Relaxed structures: Ni(001) on TaN-ended TaN(0001) (ε-TaN structure)

The metal film is strained to fit the substrate, and the learned potential PET-MAD placed it. DFT then relaxed the substrate's upper half and the film's two nearest planes, with the rest of the film rigid.

The strained film alone (60 Ni atoms), relaxed in r2SCAN+rVV10:
60
Lattice="10.378 0 0 5.189 8.9876 0 0 0 25.2299" pbc="T T F"
Ni 3.12 1.273 14.959
Ni 6.58 1.273 14.959
Ni 10.039 1.273 14.959
Ni 4.85 3.071 14.959
Ni 8.309 3.07 14.959
Ni 11.769 3.07 14.959
Ni 3.12 4.868 14.959
Ni 6.58 4.868 14.959
Ni 10.039 4.868 14.959
Ni 4.85 6.666 14.959
Ni 8.309 6.665 14.959
Ni 11.769 6.665 14.959
Ni 6.58 8.463 14.959
Ni 10.039 8.463 14.959
Ni 13.498 8.463 14.959
Ni 1.391 1.273 16.593
Ni 4.85 1.273 16.593
Ni 8.31 1.273 16.593
Ni 3.121 3.07 16.593
Ni 6.58 3.07 16.593
Ni 10.039 3.07 16.593
Ni 4.85 4.868 16.593
Ni 8.31 4.868 16.593
Ni 11.769 4.868 16.593
Ni 6.58 6.665 16.593
Ni 10.039 6.665 16.593
Ni 13.499 6.665 16.593
Ni 8.31 8.463 16.593
Ni 11.769 8.463 16.593
Ni 15.228 8.463 16.593
Ni 3.119 1.271 18.327
Ni 6.579 1.271 18.327
Ni 10.038 1.271 18.327
Ni 4.849 3.069 18.327
Ni 8.308 3.069 18.327
Ni 11.768 3.069 18.327
Ni 3.119 4.867 18.327
Ni 6.579 4.867 18.327
Ni 10.038 4.867 18.327
Ni 4.849 6.664 18.327
Ni 8.308 6.664 18.327
Ni 11.768 6.664 18.327
Ni 6.579 8.462 18.327
Ni 10.038 8.462 18.327
Ni 13.497 8.462 18.327
Ni 1.39 1.271 20.06
Ni 4.849 1.271 20.06
Ni 8.308 1.271 20.06
Ni 3.119 3.069 20.06
Ni 6.579 3.069 20.06
Ni 10.038 3.069 20.06
Ni 4.849 4.866 20.06
Ni 8.308 4.866 20.06
Ni 11.768 4.866 20.06
Ni 6.579 6.664 20.06
Ni 10.038 6.664 20.06
Ni 13.497 6.664 20.06
Ni 8.308 8.461 20.06
Ni 11.768 8.461 20.06
Ni 15.227 8.461 20.06

The substrate's slab alone (36 N and 36 Ta atoms), relaxed in r2SCAN+rVV10:
72
Lattice="10.378 0 0 5.189 8.9876 0 0 0 25.2299" pbc="T T F"
Ta 2.595 1.499 5.5
Ta 7.784 1.499 5.5
Ta 5.187 2.997 5.5
Ta 10.376 2.997 5.5
Ta 5.189 5.993 5.5
Ta 10.379 5.993 5.5
Ta 7.781 7.49 5.5
Ta 12.97 7.49 5.5
Ta 0 0.001 6.877
N 2.028 0.001 6.921
Ta 5.189 0.001 6.877
N 7.217 0.001 6.921
N 4.175 1.757 6.923
N 9.364 1.757 6.923
N 1.579 2.737 6.92
N 6.768 2.737 6.92
Ta 2.594 4.495 6.877
N 4.623 4.495 6.921
Ta 7.783 4.495 6.877
N 9.812 4.495 6.921
N 6.769 6.251 6.923
N 11.958 6.251 6.923
N 4.174 7.231 6.92
N 9.363 7.231 6.92
Ta 2.595 1.498 8.369
Ta 7.783 1.498 8.369
Ta 5.189 2.996 8.369
Ta 10.378 2.996 8.369
Ta 5.189 5.992 8.369
Ta 10.378 5.992 8.369
Ta 7.784 7.49 8.369
Ta 12.973 7.49 8.369
Ta 0 0 9.751
N 2.03 0 9.809
Ta 5.189 0 9.751
N 7.219 0 9.808
N 4.174 1.758 9.809
N 9.363 1.758 9.808
N 1.579 2.736 9.809
N 6.768 2.736 9.808
Ta 2.595 4.494 9.751
N 4.624 4.494 9.809
Ta 7.784 4.494 9.751
N 9.813 4.494 9.809
N 6.769 6.252 9.809
N 11.958 6.252 9.809
N 4.174 7.229 9.808
N 9.363 7.23 9.809
Ta 2.594 1.498 11.391
Ta 7.784 1.498 11.39
Ta 5.189 2.996 11.391
Ta 10.378 2.996 11.391
Ta 5.189 5.992 11.391
Ta 10.378 5.992 11.391
Ta 7.783 7.489 11.392
Ta 12.973 7.49 11.39
N 1.932 0 12.57
Ta 5.19 0.001 12.563
N 7.123 0 12.57
Ta 10.377 0.001 12.563
N 4.222 1.674 12.569
N 9.411 1.676 12.57
N 1.628 2.82 12.569
N 6.816 2.819 12.57
Ta 2.594 4.494 12.563
N 4.527 4.494 12.57
Ta 7.784 4.493 12.563
N 9.716 4.495 12.57
N 6.818 6.167 12.57
N 12.007 6.168 12.57
N 4.224 7.314 12.57
N 9.412 7.315 12.57
